Relaxed surfaces of SrIn2Se4 (R-3m)

Miller indices refer to the conventional cell with roughly a = 4.2 Å, c = 40.6 Å. A slab's termination, or an adsorbate's site, needn't be the most stable one. Unless it was free, the lattice is the bulk crystal's, which may come from another functional.

A (0001) slab (2 In, 4 Se and 1 Sr atoms), relaxed in r2SCAN+rVV10:
7
Lattice="4.2467 0 0 -2.1233 3.6777 0 0 0 26.0476" pbc="T T F"
Se 0 0 7.688
In 2.123 1.226 8.805
Se 2.123 1.226 11.287
Sr 0 0 13.024
Se 0 2.452 14.761
In 0 2.452 17.242
Se 0 0 18.359
